Relaxed point defects in NaLiAl3SbTe4 (Pm)

Each is one defect in a periodic cell, named by the atoms that it adds and removes. Nearby atoms may have rearranged, and its site needn't be the most stable one. Unless it was free, the lattice is the bulk crystal's, which may come from another functional.

One Na vacancy (Al24Li8Na7Sb8Te32, charge -1), relaxed in r2SCAN+rVV10:
79
Lattice="0.0167 8.5048 -7.148 0.0167 -8.5048 -7.148 -19.962 0 -0.058" pbc="T T T"
Te -16.917 -0.027 -14.27
Al -16.995 0.028 -11.674
Al -5.367 -2.129 -11.59
Li -9.39 -0.002 -11.643
Al -5.378 2.127 -11.587
Al -13.255 -2.121 -11.517
Al -13.259 2.125 -11.502
Na -0.857 0.012 -11.28
Te -18.413 -2.134 -10.939
Te -6.747 -0.002 -10.796
Te -18.377 2.125 -10.805
Te -10.768 -2.129 -10.681
Te -10.767 2.125 -10.683
Te -2.973 2.124 -10.668
Sb -14.57 -4.253 -10.634
Te -2.968 -2.145 -10.647
Sb -14.559 -0.005 -10.594
Sb -14.559 4.256 -10.599
Al -10.732 -6.38 -8.062
Li -6.71 -4.26 -8.065
Al -10.734 -2.119 -8.064
Al -10.732 2.125 -8.064
Al -2.839 2.125 -8.065
Al -10.732 6.368 -8.064
Al -2.892 -6.379 -8.021
Al -14.482 -4.255 -7.953
Al -2.912 -2.104 -8.035
Li -6.687 0.018 -8.046
Li -6.686 4.233 -8.046
Al -2.912 6.354 -8.034
Al -14.54 -0.001 -7.903
Al -14.54 4.252 -7.908
Na -18.982 -6.381 -7.766
Na -18.936 -2.052 -7.845
Na -18.936 6.307 -7.844
Te -1.428 -0.018 -7.358
Te -1.427 4.269 -7.358
Te -1.475 -4.242 -7.267
Te -9.379 -4.251 -7.239
Te -9.37 0.002 -7.238
Te -17.006 0.163 -7.165
Te -17.004 4.093 -7.166
Te -9.368 4.247 -7.239
Te -5.321 -6.376 -7.068
Te -16.936 -4.224 -7.123
Te -5.338 -2.136 -7.071
Sb -13.179 2.127 -7.054
Te -5.26 2.126 -7.066
Te -5.339 6.387 -7.071
Sb -13.182 -6.38 -7.042
Sb -13.187 -2.124 -7.049
Sb -13.186 6.371 -7.049
Al -17.016 0.021 -4.591
Al -17.02 4.23 -4.591
Al -17.014 -4.28 -4.526
Li -9.407 -4.252 -4.497
Li -9.407 0.003 -4.497
Li -9.408 4.249 -4.499
Al -13.271 -2.132 -4.369
Al -5.382 -2.125 -4.441
Al -13.271 2.125 -4.38
Al -5.368 2.125 -4.44
Na -0.89 0.025 -4.276
Na -0.89 4.227 -4.272
Na -0.875 -4.266 -4.135
Te -18.428 -2.116 -3.789
Te -6.761 0.005 -3.66
Te -18.416 2.124 -3.69
Te -6.762 4.245 -3.661
Te -6.766 -4.249 -3.645
Te -10.783 -2.125 -3.534
Te -2.983 -2.11 -3.497
Sb -14.586 -0.002 -3.483
Te -10.788 2.126 -3.532
Te -2.974 2.125 -3.478
Li -6.726 0.009 -0.915
Al -14.497 -0.001 -0.802
Te -9.395 -0.005 -0.089
Te -1.496 -0.012 -0.116

One Li vacancy (Al24Li7Na8Sb8Te32, charge -1), relaxed in r2SCAN+rVV10:
79
Lattice="0.0167 8.5048 -7.148 0.0167 -8.5048 -7.148 -19.962 0 -0.058" pbc="T T T"
Te -16.905 0 -14.271
Te -9.395 0 -14.243
Al -16.961 -0.001 -11.679
Al -5.419 -2.075 -11.562
Al -5.418 2.072 -11.561
Al -13.168 -2.126 -11.489
Al -13.169 2.125 -11.489
Na -0.908 0 -11.347
Te -18.423 -2.128 -10.924
Te -6.87 -0.001 -10.875
Te -18.422 2.127 -10.924
Te -10.702 -1.978 -10.708
Te -10.704 1.974 -10.709
Sb -14.528 -4.244 -10.609
Te -2.991 -2.126 -10.643
Sb -14.532 -0.001 -10.618
Te -2.99 2.125 -10.643
Sb -14.527 4.243 -10.609
Li -6.725 -4.262 -8.051
Al -10.698 -2.125 -8.119
Li -6.749 -0.005 -8.133
Al -10.698 2.124 -8.119
Li -6.725 4.254 -8.051
Al -10.687 -6.421 -8.047
Al -2.938 -6.38 -8.049
Al -2.934 -2.125 -8.047
Al -2.935 2.123 -8.047
Al -10.687 6.42 -8.046
Al -2.939 6.378 -8.048
Al -14.448 -4.254 -7.928
Al -14.449 -0.001 -7.94
Al -14.448 4.254 -7.928
Na -18.978 -6.379 -7.829
Na -18.98 -2.123 -7.832
Na -18.979 2.125 -7.832
Na -18.978 6.378 -7.829
Te -1.476 -4.253 -7.306
Te -1.481 -0.001 -7.292
Te -1.478 4.251 -7.304
Te -9.381 -4.254 -7.232
Te -9.377 0 -7.203
Te -9.382 4.253 -7.231
Te -5.329 -6.387 -7.056
Te -16.922 -4.249 -7.124
Te -5.338 -2.116 -7.066
Te -16.919 -0.001 -7.121
Te -5.34 2.108 -7.066
Te -16.922 4.251 -7.12
Te -5.331 6.382 -7.057
Sb -13.151 -6.374 -7.03
Sb -13.143 -2.124 -7.047
Sb -13.143 2.124 -7.048
Sb -13.151 6.373 -7.031
Al -16.975 -4.257 -4.533
Li -9.455 -4.331 -4.483
Al -16.977 -0.001 -4.529
Li -9.424 -0.001 -4.483
Al -16.976 4.256 -4.53
Li -9.456 4.327 -4.481
Al -13.237 -2.131 -4.369
Al -5.421 -2.136 -4.432
Al -13.238 2.129 -4.369
Al -5.422 2.131 -4.432
Na -0.922 -4.256 -4.202
Na -0.923 0 -4.192
Na -0.923 4.256 -4.201
Te -18.434 -2.129 -3.775
Te -18.434 2.127 -3.774
Te -6.779 -4.265 -3.653
Te -6.779 4.261 -3.653
Te -6.773 -0.002 -3.628
Te -10.765 -2.15 -3.521
Te -3.003 -2.13 -3.5
Sb -14.546 -0.001 -3.457
Te -10.767 2.147 -3.521
Te -3.003 2.129 -3.501
Li -6.811 -0.001 -0.865
Al -14.461 0 -0.768
Te -1.493 -0.002 -0.162

One Al vacancy (Al23Li8Na8Sb8Te32, charge -3), relaxed in r2SCAN+rVV10:
79
Lattice="0.0167 8.5048 -7.148 0.0167 -8.5048 -7.148 -19.962 0 -0.058" pbc="T T T"
Te -16.717 0.005 -13.923
Al -5.373 -2.118 -11.58
Li -9.461 0 -11.639
Al -5.373 2.116 -11.58
Al -13.391 -1.965 -11.449
Na -0.678 0.001 -11.443
Al -13.39 1.965 -11.45
Te -18.632 -2.276 -11.064
Te -18.631 2.275 -11.063
Te -6.781 -0.001 -10.81
Te -10.835 -2.116 -10.675
Te -2.963 -2.1 -10.679
Sb -14.96 0 -10.66
Te -10.835 2.116 -10.676
Te -2.963 2.1 -10.679
Sb -14.581 -4.222 -10.61
Sb -14.58 4.221 -10.61
Li -6.706 -4.259 -8.063
Na -18.86 -2.099 -8.079
Al -10.721 -2.126 -8.066
Al -2.882 -2.134 -8.071
Al -14.403 0 -8.055
Li -6.713 -0.001 -8.063
Na -18.862 2.102 -8.078
Al -10.72 2.126 -8.067
Al -2.882 2.134 -8.071
Li -6.706 4.257 -8.064
Al -10.747 -6.372 -8.029
Al -2.893 -6.367 -8.042
Al -10.747 6.372 -8.029
Al -2.893 6.367 -8.042
Al -14.434 -4.267 -7.928
Al -14.432 4.267 -7.929
Na -18.681 -6.483 -7.671
Na -18.679 6.489 -7.666
Te -1.468 -4.249 -7.292
Te -1.472 0 -7.284
Te -1.469 4.249 -7.291
Te -9.34 -4.249 -7.24
Te -9.347 0 -7.234
Te -9.34 4.248 -7.239
Te -5.322 -6.385 -7.071
Te -16.881 -4.146 -7.089
Te -5.313 -2.126 -7.089
Te -16.871 0.003 -7.103
Te -5.313 2.124 -7.09
Te -16.88 4.151 -7.09
Te -5.321 6.383 -7.071
Sb -13.17 -6.412 -7.009
Sb -13.138 -2.128 -7.03
Sb -13.138 2.128 -7.03
Sb -13.171 6.412 -7.008
Al -17.088 -4.28 -4.484
Li -9.474 -4.282 -4.501
Al -5.405 -2.132 -4.457
Al -16.975 0 -4.526
Li -9.47 0 -4.494
Al -5.405 2.13 -4.457
Al -17.088 4.28 -4.486
Li -9.475 4.282 -4.5
Al -13.284 -2.163 -4.367
Al -13.284 2.163 -4.367
Na -0.825 -0.001 -4.16
Na -0.862 -4.19 -4.136
Na -0.863 4.191 -4.136
Te -6.784 -4.257 -3.667
Te -18.401 -2.07 -3.693
Te -6.787 -0.001 -3.678
Te -18.403 2.071 -3.696
Te -6.784 4.255 -3.666
Te -10.786 -2.142 -3.507
Te -3.013 -2.112 -3.505
Sb -14.536 0 -3.486
Te -10.786 2.142 -3.507
Te -3.013 2.112 -3.505
Li -6.733 -0.001 -0.923
Al -14.569 0 -0.816
Te -1.481 0 -0.201
Te -9.367 0 -0.087

One Al vacancy (Al23Li8Na8Sb8Te32, charge -2, atomic moments summing to 0.5 μB), relaxed in r2SCAN+rVV10:
79
Lattice="0.0167 8.5048 -7.148 0.0167 -8.5048 -7.148 -19.962 0 -0.058" pbc="T T T"
Te -16.5 0.001 -13.636
Li -9.444 0 -11.678
Al -5.38 -2.12 -11.592
Al -5.38 2.12 -11.592
Al -13.325 -2.066 -11.526
Al -13.325 2.066 -11.526
Na -0.783 0 -11.363
Te -18.628 -2.261 -11.108
Te -18.628 2.261 -11.108
Sb -14.821 0 -10.79
Te -6.784 0 -10.828
Te -10.817 -2.118 -10.691
Te -2.98 -2.117 -10.671
Te -10.817 2.118 -10.691
Te -2.98 2.117 -10.671
Sb -14.601 -4.237 -10.64
Sb -14.601 4.237 -10.64
Al -10.694 -6.353 -8.094
Li -6.688 -4.25 -8.074
Na -18.939 -2.143 -8.129
Al -10.747 -2.108 -8.078
Al -2.898 -2.132 -8.065
Li -6.711 -0.001 -8.08
Na -18.94 2.144 -8.129
Al -10.747 2.108 -8.078
Al -2.898 2.132 -8.065
Li -6.687 4.25 -8.075
Al -10.693 6.353 -8.094
Al -2.873 -6.363 -8.047
Al -14.464 -4.257 -7.957
Al -14.576 0 -8.045
Al -14.463 4.257 -7.957
Al -2.873 6.364 -8.047
Na -18.688 -6.538 -7.369
Na -18.687 6.538 -7.368
Te -9.343 -4.222 -7.266
Te -1.463 -4.237 -7.29
Te -9.361 0 -7.251
Te -1.474 0 -7.299
Te -9.343 4.222 -7.266
Te -1.464 4.237 -7.289
Sb -13.108 -6.354 -7.06
Te -5.303 -6.378 -7.079
Te -16.905 -4.142 -7.101
Sb -13.201 -2.092 -7.081
Te -5.32 -2.12 -7.082
Te -17 0.001 -7.073
Sb -13.201 2.092 -7.08
Te -5.321 2.119 -7.082
Te -16.905 4.141 -7.101
Sb -13.108 6.355 -7.06
Te -5.303 6.378 -7.079
Al -17.116 -4.25 -4.488
Li -9.446 -4.277 -4.526
Al -5.399 -2.128 -4.452
Al -17.021 0 -4.469
Li -9.441 0 -4.514
Al -5.399 2.127 -4.452
Al -17.116 4.25 -4.488
Li -9.446 4.277 -4.526
Al -13.308 -2.138 -4.384
Al -13.308 2.138 -4.384
Na -0.814 0 -4.161
Na -0.875 -4.189 -4.128
Na -0.876 4.189 -4.127
Te -6.784 -4.253 -3.673
Te -6.783 0 -3.672
Te -6.784 4.253 -3.673
Te -18.385 -2.069 -3.558
Te -10.797 -2.14 -3.568
Te -18.385 2.069 -3.558
Te -10.797 2.14 -3.568
Te -3.003 -2.102 -3.506
Te -3.003 2.101 -3.506
Sb -14.571 0 -3.446
Li -6.702 0 -0.925
Al -14.432 0 -0.765
Te -1.46 0 -0.178
Te -9.362 0 -0.13

One interstitial Te atom (Al24Li8Na8Sb8Te33, charge -2), loosely relaxed in r2SCAN+rVV10:
81
Lattice="0.0167 8.5048 -7.148 0.0167 -8.5048 -7.148 -19.962 0 -0.058" pbc="T T T"
Te -16.78 0.041 -14.239
Te -19.329 2.11 -12.33
Li -9.436 0.026 -11.657
Al -5.435 -2.114 -11.61
Al -17.218 0.324 -11.636
Al -5.467 2.136 -11.598
Al -13.081 -2.179 -11.526
Al -13.296 2.098 -11.429
Te -18.438 -2.074 -10.858
Na -0.919 -0.02 -10.872
Te -6.814 0.002 -10.806
Te -10.59 -2.188 -10.687
Te -3.043 -2.154 -10.673
Sb -14.543 -0.156 -10.726
Te -3.093 2.128 -10.652
Te -10.776 2.117 -10.643
Sb -14.448 -4.253 -10.542
Te -17.084 2.104 -9.671
Na -18.864 -6.42 -8.11
Al -10.691 -6.405 -8.052
Li -6.687 -4.253 -8.05
Al -2.986 -2.15 -8.067
Al -10.637 -2.147 -8.075
Al -14.443 -0.05 -8.057
Li -6.713 0.078 -8.068
Al -2.918 2.131 -8.071
Al -14.459 4.233 -8.061
Li -6.711 4.193 -8.073
Al -10.637 6.346 -8.072
Al -2.988 6.408 -8.066
Al -2.849 -6.384 -7.963
Al -10.741 2.102 -8.038
Al -14.35 -4.262 -7.861
Na -18.92 -2.289 -7.756
Na -18.929 6.501 -7.789
Te -1.474 -0.01 -7.385
Te -1.479 4.268 -7.386
Te -9.31 -4.289 -7.234
Te -1.551 -4.173 -7.207
Te -9.329 0.005 -7.224
Na -18.864 2.108 -7.186
Te -9.327 4.196 -7.221
Te -1.552 8.422 -7.195
Te -5.315 -6.371 -7.077
Te -16.801 -4.354 -7.099
Sb -13.058 -2.097 -7.052
Te -5.405 -2.076 -7.086
Sb -13.214 2.097 -7.073
Sb -13.06 6.278 -7.054
Te -5.408 6.347 -7.088
Sb -13.085 -6.412 -6.973
Te -16.827 -0.233 -6.987
Te -5.285 2.137 -7.013
Te -16.837 4.452 -6.981
Al -17.236 -4.623 -4.492
Li -9.451 -4.298 -4.517
Al -5.453 -2.114 -4.461
Li -9.355 0.075 -4.508
Li -9.351 4.154 -4.502
Al -13.093 -2.129 -4.375
Al -16.9 -0.167 -4.421
Al -13.296 2.097 -4.38
Al -5.298 2.139 -4.386
Al -16.904 4.379 -4.414
Na -0.86 -0.081 -4.266
Na -0.864 4.338 -4.261
Te -18.362 2.105 -3.919
Na -0.972 -4.219 -3.839
Te -6.831 -4.233 -3.662
Te -18.458 -2.219 -3.731
Sb -14.558 -4.151 -3.582
Te -6.743 0.048 -3.636
Te -6.739 4.229 -3.63
Te -10.603 -2.091 -3.537
Te -3.061 -2.082 -3.526
Te -10.802 2.112 -3.524
Sb -14.467 -0.056 -3.392
Te -2.889 2.126 -3.443
Li -6.71 0.017 -0.907
Al -14.364 -0.06 -0.712
Te -9.33 -0.014 -0.081

One interstitial Te atom (Al24Li8Na8Sb8Te33, charge -1, atomic moments summing to 0.6 μB), loosely relaxed in r2SCAN+rVV10:
81
Lattice="0.0167 8.5048 -7.148 0.0167 -8.5048 -7.148 -19.962 0 -0.058" pbc="T T T"
Te -16.796 0.036 -14.256
Te -19.313 2.108 -12.236
Li -9.418 0.011 -11.669
Al -5.436 -2.122 -11.584
Al -17.082 0.162 -11.644
Al -5.466 2.129 -11.588
Al -13.104 -2.177 -11.53
Al -13.263 2.102 -11.473
Te -18.416 -2.105 -10.883
Na -0.961 -0.056 -10.892
Te -6.812 -0.004 -10.791
Te -10.626 -2.178 -10.689
Sb -14.51 -0.121 -10.695
Te -10.765 2.111 -10.661
Te -3.087 2.127 -10.65
Sb -14.51 4.326 -10.698
Sb -14.457 -4.259 -10.571
Te -3.045 -2.181 -10.643
Te -17.397 2.098 -9.788
Na -18.904 -6.4 -8.074
Al -10.673 -6.4 -8.062
Li -6.678 -4.254 -8.054
Al -10.63 -2.144 -8.077
Li -6.689 0.051 -8.059
Al -10.708 2.107 -8.053
Al -2.922 2.126 -8.071
Li -6.689 4.204 -8.062
Al -10.63 6.352 -8.076
Al -2.868 -6.386 -7.958
Al -2.968 -2.163 -8.043
Al -14.412 -0.046 -8.018
Al -14.416 4.253 -8.019
Al -2.971 6.412 -8.035
Al -14.361 -4.257 -7.892
Na -18.932 -2.259 -7.759
Na -18.946 6.475 -7.776
Te -1.464 -0.016 -7.383
Te -1.467 4.263 -7.381
Te -9.31 -4.282 -7.236
Te -1.527 -4.201 -7.193
Te -9.323 0.002 -7.231
Te -9.32 4.209 -7.228
Te -1.529 8.444 -7.179
Te -5.324 -6.375 -7.067
Te -16.809 -4.333 -7.106
Sb -13.058 -2.113 -7.054
Te -5.377 -2.099 -7.061
Na -18.962 2.115 -7.116
Sb -13.173 2.106 -7.068
Sb -13.061 6.32 -7.056
Te -5.384 6.354 -7.059
Sb -13.087 -6.402 -7.007
Te -16.833 -0.162 -7.044
Te -5.286 2.129 -7.013
Te -16.835 4.388 -7.045
Al -17.106 -4.462 -4.495
Li -9.432 -4.295 -4.519
Al -16.904 -0.124 -4.466
Li -9.36 0.045 -4.511
Li -9.356 4.176 -4.51
Al -16.904 4.337 -4.467
Al -13.123 -2.119 -4.379
Al -5.452 -2.12 -4.438
Al -13.258 2.102 -4.382
Al -5.319 2.131 -4.387
Na -0.908 -0.067 -4.26
Na -0.908 4.313 -4.263
Te -18.366 2.105 -3.905
Na -0.993 -4.193 -3.823
Te -18.434 -2.185 -3.742
Te -6.826 -4.241 -3.645
Te -6.756 0.037 -3.634
Te -6.752 4.224 -3.629
Te -10.643 -2.108 -3.541
Te -3.065 -2.07 -3.489
Te -10.777 2.11 -3.532
Sb -14.479 -0.037 -3.418
Te -2.916 2.126 -3.43
Li -6.694 0.007 -0.909
Al -14.38 -0.041 -0.741
Te -9.327 -0.013 -0.091

One interstitial Te atom (Al24Li8Na8Sb8Te33, charge -3, atomic moments summing to 0.4 μB), relaxed in r2SCAN+rVV10:
81
Lattice="0.0167 8.5048 -7.148 0.0167 -8.5048 -7.148 -19.962 0 -0.058" pbc="T T T"
Te -16.778 0.06 -14.239
Te -19.369 2.117 -12.371
Li -9.434 0.022 -11.679
Al -5.426 -2.121 -11.619
Al -17.227 0.398 -11.62
Al -5.459 2.129 -11.601
Al -13.084 -2.18 -11.54
Al -13.282 2.101 -11.434
Te -18.442 -1.922 -10.856
Na -0.905 -0.006 -10.865
Te -6.811 -0.005 -10.817
Te -10.576 -2.188 -10.704
Te -3.032 -2.16 -10.687
Sb -14.536 -0.149 -10.748
Sb -14.474 -4.229 -10.553
Te -10.755 2.111 -10.646
Te -3.091 2.12 -10.649
Te -16.995 2.11 -9.597
Na -18.836 -6.399 -8.122
Al -10.698 -6.402 -8.072
Li -6.692 -4.261 -8.056
Al -2.983 -2.153 -8.076
Al -10.648 -2.139 -8.093
Al -14.48 -0.035 -8.078
Li -6.721 0.075 -8.077
Al -2.924 2.128 -8.062
Al -14.496 4.229 -8.08
Li -6.726 4.184 -8.08
Al -10.653 6.345 -8.093
Al -2.986 6.407 -8.072
Al -2.834 -6.384 -7.973
Al -10.76 2.104 -8.04
Al -14.349 -4.254 -7.88
Na -18.879 -2.274 -7.778
Na -18.885 6.486 -7.794
Te -1.493 -0.009 -7.363
Te -1.496 4.262 -7.365
Te -9.313 -4.285 -7.25
Te -1.55 -4.171 -7.197
Te -9.331 0.009 -7.232
Te -9.335 4.199 -7.231
Te -1.548 8.419 -7.191
Te -5.307 -6.374 -7.079
Te -16.791 -4.355 -7.095
Sb -13.064 -2.079 -7.068
Te -5.411 -2.078 -7.098
Na -18.811 2.105 -7.147
Sb -13.231 2.101 -7.079
Sb -13.07 6.274 -7.072
Te -5.418 6.339 -7.1
Sb -13.082 -6.406 -6.981
Te -5.298 2.133 -7.01
Te -16.813 -0.243 -6.92
Te -16.824 4.462 -6.914
Al -17.245 -4.686 -4.475
Li -9.45 -4.304 -4.532
Al -5.447 -2.119 -4.471
Li -9.36 0.077 -4.514
Li -9.357 4.143 -4.511
Al -13.101 -2.117 -4.388
Al -13.343 2.103 -4.384
Al -5.291 2.131 -4.382
Al -16.993 -0.232 -4.342
Al -16.997 4.442 -4.333
Na -0.778 -0.097 -4.218
Na -0.779 4.339 -4.22
Te -18.356 2.098 -3.904
Na -0.963 -4.238 -3.797
Te -6.826 -4.24 -3.673
Te -18.459 -2.363 -3.714
Sb -14.551 -4.151 -3.602
Te -10.594 -2.096 -3.557
Te -6.74 0.039 -3.638
Te -6.736 4.225 -3.637
Te -3.057 -2.081 -3.536
Te -10.82 2.108 -3.542
Te -2.877 2.122 -3.458
Sb -14.495 -0.067 -3.403
Li -6.711 0.017 -0.909
Al -14.37 -0.053 -0.729
Te -9.332 -0.013 -0.101

One interstitial Sb atom (Al24Li8Na8Sb9Te32, charge +1), loosely relaxed in r2SCAN+rVV10:
81
Lattice="0.0167 8.5048 -7.148 0.0167 -8.5048 -7.148 -19.962 0 -0.058" pbc="T T T"
Al -16.972 -0.022 -11.813
Al -5.406 -2.131 -11.592
Li -9.367 0.021 -11.632
Te -18.596 2.127 -11.581
Al -5.346 2.127 -11.589
Al -13.184 -2.115 -11.517
Na -1.056 -0.075 -11.508
Al -13.232 2.125 -11.451
Te -18.431 -2.094 -10.933
Te -6.731 0.016 -10.807
Te -3.004 -2.168 -10.655
Te -10.72 -2.107 -10.658
Sb -14.448 -4.25 -10.567
Sb -14.579 -0.019 -10.613
Te -10.755 2.128 -10.639
Te -2.949 2.127 -10.588
Sb -14.577 4.269 -10.616
Na -19.755 2.127 -8.676
Sb -16.799 2.119 -8.383
Al -2.902 -6.378 -8.111
Li -6.676 -4.279 -8.052
Al -2.958 -2.134 -8.062
Li -6.672 -0.018 -8.093
Li -6.672 4.273 -8.094
Al -2.959 6.387 -8.062
Al -10.66 -6.375 -8.011
Al -10.615 -2.124 -8.045
Al -10.608 2.128 -8.032
Al -3.014 2.126 -7.98
Al -10.613 6.378 -8.046
Al -14.331 -4.225 -7.903
Na -19.134 -2.105 -7.898
Al -14.393 0.043 -7.926
Al -14.391 4.217 -7.93
Na -19.134 6.358 -7.894
Na -18.874 -6.383 -7.692
Te -1.449 -4.247 -7.394
Te -9.305 -4.258 -7.203
Te -16.839 -4.114 -7.243
Te -9.282 -0.002 -7.214
Te -1.546 -0.012 -7.235
Te -9.28 4.256 -7.209
Te -1.546 4.266 -7.236
Te -16.835 8.361 -7.247
Te -5.27 -6.377 -7.065
Te -5.347 -2.137 -7.071
Te -5.349 6.391 -7.069
Sb -13.111 -6.374 -6.973
Sb -13.055 -2.088 -7.033
Sb -13.056 2.131 -6.999
Te -5.409 2.127 -7.049
Sb -13.054 6.343 -7.034
Te -16.841 -0.273 -6.914
Te -16.838 4.52 -6.917
Al -16.991 -4.228 -4.661
Li -9.384 -4.271 -4.482
Li -9.4 -0.006 -4.492
Li -9.396 4.261 -4.489
Na -1.07 -4.177 -4.36
Al -13.203 -2.135 -4.368
Al -5.423 -2.121 -4.446
Al -5.444 2.125 -4.422
Al -16.953 0.006 -4.276
Al -13.176 2.127 -4.334
Al -16.953 4.247 -4.277
Na -0.921 0.016 -4.171
Na -0.923 4.235 -4.172
Te -18.449 -2.156 -3.779
Te -6.749 -4.268 -3.661
Te -18.418 2.127 -3.692
Te -6.787 -0.008 -3.63
Te -3.015 2.125 -3.55
Te -6.782 4.259 -3.628
Te -10.738 -2.143 -3.511
Te -3.021 -2.083 -3.507
Te -10.722 2.128 -3.48
Sb -14.468 0.001 -3.416
Li -6.693 0.029 -0.905
Al -14.344 -0.023 -0.754
Te -1.467 -0.005 -0.247
Te -9.323 0.01 -0.058

One interstitial Sb atom (Al24Li8Na8Sb9Te32, charge +3), relaxed in r2SCAN+rVV10:
81
Lattice="0.0167 8.5048 -7.148 0.0167 -8.5048 -7.148 -19.962 0 -0.058" pbc="T T T"
Al -16.923 -0.086 -11.761
Li -9.296 -0.003 -11.68
Al -13.149 2.126 -11.572
Al -13.117 -2.18 -11.529
Al -5.414 -2.123 -11.532
Al -5.386 2.125 -11.548
Na -1.034 -0.059 -11.294
Te -18.413 -2.152 -11.021
Te -18.283 2.123 -10.801
Sb -14.511 -4.255 -10.651
Te -10.682 -2.118 -10.692
Sb -14.473 -0.028 -10.673
Te -6.746 0.01 -10.732
Te -10.702 2.125 -10.744
Te -6.745 4.243 -10.737
Sb -14.472 4.283 -10.679
Te -3.021 -2.145 -10.567
Te -2.967 2.126 -10.637
Sb -16.115 2.126 -8.721
Na -19.095 -6.377 -8.051
Al -10.643 -6.378 -8.107
Li -6.616 -4.256 -8.061
Al -10.562 -2.168 -8.085
Al -10.653 2.126 -8.147
Al -2.92 2.126 -8.054
Al -10.563 6.42 -8.084
Al -2.945 -6.379 -7.995
Al -14.46 -4.292 -7.967
Na -19.223 -2.206 -7.986
Al -2.957 -2.162 -7.982
Al -14.231 -0.198 -7.977
Li -6.665 0.017 -8.01
Li -6.665 4.238 -8.014
Al -14.231 4.45 -7.981
Al -2.955 6.412 -7.983
Na -19.221 6.46 -7.986
Te -9.277 -4.291 -7.253
Te -1.464 -0.019 -7.32
Te -1.459 4.269 -7.322
Te -1.475 -4.274 -7.228
Te -16.952 -4.234 -7.199
Te -16.842 -0.273 -7.218
Te -9.377 0.019 -7.225
Na -19.22 2.123 -7.208
Te -9.378 4.234 -7.224
Te -16.84 4.526 -7.216
Te -16.955 8.493 -7.2
Sb -13.119 -6.377 -7.09
Sb -13.167 2.127 -7.093
Te -5.333 -6.381 -7.019
Sb -13.008 -2.278 -7.038
Te -5.341 -2.121 -7.002
Te -5.289 2.128 -7.028
Te -5.339 6.374 -7.003
Sb -13.009 6.528 -7.039
Al -16.944 -4.167 -4.612
Li -9.314 -4.25 -4.532
Al -16.95 -0.007 -4.535
Li -9.341 0.012 -4.505
Li -9.339 4.241 -4.504
Al -16.952 4.261 -4.535
Al -13.134 -2.068 -4.38
Al -5.429 -2.128 -4.384
Al -13.211 2.124 -4.381
Al -5.383 2.126 -4.409
Na -1.082 -0.036 -4.256
Na -1.08 4.287 -4.257
Na -1.048 -4.197 -4.145
Te -18.432 2.126 -4.02
Te -18.432 -2.095 -3.876
Te -6.766 0.015 -3.627
Te -10.752 2.127 -3.576
Te -6.764 4.238 -3.621
Te -10.698 -2.134 -3.543
Sb -14.53 0.002 -3.492
Te -3.035 -2.113 -3.42
Te -2.985 2.127 -3.438
Li -6.634 0.002 -0.917
Al -14.478 0.04 -0.812
Te -9.294 0.04 -0.105
Te -1.492 0.021 -0.081

One interstitial Sb atom (Al24Li8Na8Sb9Te32, charge -1), relaxed in r2SCAN+rVV10:
81
Lattice="0.0167 8.5048 -7.148 0.0167 -8.5048 -7.148 -19.962 0 -0.058" pbc="T T T"
Al -16.949 -0.009 -11.852
Na -1.06 -0.122 -11.654
Li -9.388 0.017 -11.713
Sb -18.5 2.137 -11.636
Al -13.24 2.129 -11.552
Al -5.504 2.177 -11.592
Al -13.186 -2.101 -11.543
Al -5.393 -2.079 -11.548
Te -18.38 -2.165 -11.099
Te -6.819 0.015 -10.786
Te -3.093 2.054 -10.772
Sb -14.489 -4.238 -10.664
Te -10.701 -2.121 -10.734
Sb -14.554 -0.001 -10.658
Te -10.752 2.131 -10.733
Sb -14.502 4.292 -10.673
Te -3.019 -2.111 -10.517
Te -19.787 1.214 -9.329
Li -6.714 -4.302 -8.158
Al -2.554 2.016 -8.216
Al -10.702 -6.353 -8.109
Al -10.642 -2.115 -8.121
Al -10.65 2.135 -8.118
Al -10.641 6.38 -8.112
Al -2.992 6.362 -8.057
Al -2.952 -6.327 -8.029
Al -14.477 -4.228 -7.977
Na -19.116 -1.814 -8.039
Al -14.411 0.005 -7.966
Li -6.614 0.123 -8.048
Li -6.606 4.242 -8.04
Al -14.379 4.262 -8.003
Al -3.009 -2.167 -7.908
Na -18.961 -6.315 -7.75
Na -18.944 6.322 -7.737
Te -9.325 -4.253 -7.281
Te -9.309 0.015 -7.28
Te -9.3 4.253 -7.284
Te -1.472 4.341 -7.29
Te -1.521 -4.253 -7.2
Te -16.935 -4.084 -7.184
Te -5.089 2.184 -7.179
Te -16.843 4.21 -7.231
Sb -13.149 -6.351 -7.084
Te -5.374 -6.373 -7.081
Te -5.476 -2.16 -7.09
Sb -13.09 -2.128 -7.114
Te -16.824 -0.012 -7.059
Sb -13.09 2.135 -7.105
Sb -13.077 6.37 -7.075
Te -5.367 6.449 -7.03
Te -1.74 -0.143 -6.794
Na -18.979 2.164 -6.711
Li -9.429 -4.253 -4.567
Al -16.982 -4.182 -4.555
Li -9.358 0.032 -4.557
Al -5.323 2.16 -4.582
Al -16.912 4.27 -4.632
Li -9.361 4.262 -4.563
Al -5.487 -2.121 -4.47
Al -16.918 -0.019 -4.483
Al -13.175 -2.115 -4.439
Al -13.194 2.152 -4.43
Na -0.962 4.31 -4.143
Na -0.951 -4.325 -3.963
Te -18.395 -2.081 -3.708
Na -0.925 -0.076 -3.706
Te -6.744 0.078 -3.718
Te -18.334 2.159 -3.709
Te -6.744 4.242 -3.728
Te -6.873 -4.209 -3.629
Te -10.705 -2.099 -3.582
Te -10.725 2.147 -3.578
Te -3.097 -2.213 -3.503
Sb -14.455 0.011 -3.515
Te -2.985 2.152 -3.482
Li -6.716 0.036 -0.985
Al -14.372 -0.016 -0.855
Te -1.485 -0.009 -0.35
Te -16.843 -0.03 -0.159
Te -9.356 0.029 -0.138
